Relaxed structures: SrFI on PtSTe

In the stack, the two sheets are strained by up to about 3% to share a cell.

The stack (F22I22Pt16S16Sr22Te16), relaxed in r2SCAN+rVV10:
114
Lattice="13.4294 0 0 4.0814 14.5413 0 0 0 26.5685" pbc="T T F"
S 11.357 0.615 6.999
S 1.54 1.521 7.001
S 5.152 2.43 7
S 8.764 3.337 7.001
S 12.377 4.248 6.999
S 2.559 5.155 7
S 6.171 6.066 6.998
S 9.783 6.974 6.997
S 13.396 7.884 6.995
S 3.579 8.791 6.997
S 7.193 9.701 6.996
S 10.805 10.609 6.999
S 14.418 11.52 6.998
S 4.6 12.428 6.999
S 8.214 13.34 6.998
S 11.825 14.247 6.999
Pt 13.429 0.002 8.212
Pt 3.611 0.911 8.213
Pt 7.224 1.82 8.215
Pt 10.836 2.729 8.214
Pt 14.449 3.638 8.213
Pt 4.632 4.547 8.21
Pt 8.244 5.456 8.208
Pt 11.856 6.365 8.205
Pt 15.468 7.274 8.205
Pt 5.651 8.182 8.205
Pt 9.264 9.089 8.207
Pt 12.878 9.997 8.207
Pt 3.061 10.906 8.208
Pt 6.674 11.816 8.206
Pt 10.286 12.726 8.207
Pt 13.898 13.635 8.208
Te 13.928 5.752 9.649
Te 4.109 6.659 9.648
Te 8.752 11.198 9.648
Te 12.364 12.104 9.647
Te 15.973 13.01 9.65
Te 5.684 0.289 9.66
Te 9.298 1.201 9.662
Te 12.911 2.112 9.663
Te 3.096 3.022 9.662
Te 6.708 3.933 9.658
Te 10.319 4.843 9.653
Te 7.721 7.565 9.651
Te 11.337 8.473 9.654
Te 14.953 9.382 9.655
Te 5.14 10.291 9.652
Te 6.154 13.92 9.655
I 2.328 0.835 13.568
I 6.361 2.152 13.566
I 10.395 3.47 13.569
I 14.431 4.792 13.574
I 5.038 6.116 13.573
I 9.072 7.44 13.569
I 13.1 8.763 13.565
I 3.698 10.085 13.568
I 7.728 11.408 13.574
I 11.765 12.733 13.578
I 15.803 14.056 13.574
Sr 9.041 0.832 15.228
Sr 13.075 2.153 15.227
Sr 3.68 3.474 15.227
Sr 7.713 4.796 15.228
Sr 11.746 6.119 15.228
Sr 2.351 7.441 15.229
Sr 6.384 8.763 15.229
Sr 10.418 10.084 15.229
Sr 14.452 11.407 15.229
Sr 5.056 12.729 15.228
Sr 9.089 14.051 15.228
F 0.31 0.17 16.567
F 7.024 0.171 16.562
F 4.343 1.492 16.567
F 11.058 1.492 16.563
F 1.663 2.814 16.563
F 8.377 2.814 16.568
F 5.697 4.136 16.562
F 12.411 4.136 16.567
F 3.016 5.458 16.567
F 9.731 5.458 16.563
F 7.049 6.779 16.568
F 13.763 6.779 16.562
F 4.367 8.103 16.561
F 11.082 8.103 16.567
F 8.402 9.423 16.562
F 15.116 9.423 16.568
F 5.72 10.745 16.569
F 12.436 10.746 16.562
F 9.754 12.066 16.568
F 16.469 12.066 16.562
F 7.072 13.391 16.563
F 13.787 13.39 16.568
Sr 2.327 0.831 17.923
Sr 6.361 2.153 17.923
Sr 10.394 3.475 17.923
Sr 14.428 4.796 17.923
Sr 5.032 6.119 17.923
Sr 9.066 7.441 17.923
Sr 13.099 8.763 17.924
Sr 3.703 10.085 17.923
Sr 7.737 11.407 17.923
Sr 11.77 12.729 17.923
Sr 15.804 14.051 17.923
I 9.041 0.831 19.564
I 13.075 2.153 19.564
I 3.679 3.475 19.564
I 7.713 4.797 19.564
I 11.747 6.119 19.564
I 2.351 7.441 19.564
I 6.385 8.763 19.564
I 10.418 10.085 19.564
I 14.452 11.406 19.564
I 5.056 12.728 19.564
I 9.089 14.05 19.564
